Relaxed point defects in InTe (P63/mmc)

Each is one defect in a periodic cell, named by the atoms that it adds and removes. Nearby atoms may have rearranged, and its site needn't be the most stable one. Unless it was free, the lattice is the bulk crystal's, which may come from another functional.

Te in place of one In atom (In27Te29, charge -2, atomic moments summing to 0.6 μB), relaxed in r2SCAN+rVV10:
56
Lattice="8.6136 7.4596 0 -2.1534 11.1894 0 0 0 17.8874" pbc="T T T"
Te 0.322 12.326 1.26
Te 6.294 8.655 1.425
Te 0.034 4.97 1.47
Te 4.353 4.945 1.726
Te 2.125 8.697 1.792
Te 4.379 12.46 1.784
Te 6.451 16.222 1.76
In 2.062 6.112 2.939
In 4.369 9.899 3.012
In -0.06 10.193 3.021
In 2.054 13.62 2.989
In 6.668 13.628 2.958
In 6.467 6.386 3.054
Te 0.046 1.677 3.679
In 2.13 6.117 5.738
In 6.533 13.646 5.74
In 6.431 6.264 5.836
In 4.377 9.878 5.808
In 0.039 10.005 5.803
In 2.073 13.609 5.785
In -0.027 2.315 6.303
Te 2.179 8.626 7.142
Te 4.34 12.429 7.109
Te 6.486 16.156 7.138
Te 4.295 4.903 7.183
Te 0.004 4.975 7.297
Te 6.303 8.591 7.495
Te 0.15 12.334 7.468
Te 6.438 13.67 10.637
Te -0.021 2.495 10.704
Te 2.138 6.222 10.652
Te 6.445 6.202 10.66
Te -0.026 9.928 10.672
Te 4.266 9.963 10.653
Te 2.142 13.684 10.657
In 6.419 8.697 12.049
In -0.012 5.003 12.07
In 4.296 4.977 12.055
In 2.145 8.7 12.062
In 0.009 12.423 12.06
In 4.297 12.443 12.059
In 6.442 16.136 12.058
In 4.299 4.991 14.832
In 2.152 8.698 14.847
In 6.432 8.712 14.837
In 0.007 12.426 14.849
In 4.299 12.455 14.841
In 6.444 16.135 14.834
In -0.01 4.998 14.865
Te -0.019 2.487 16.206
Te 2.154 6.223 16.244
Te 6.453 6.216 16.215
Te -0.027 9.925 16.213
Te 4.277 9.969 16.232
Te 2.147 13.704 16.222
Te 6.432 13.678 16.261
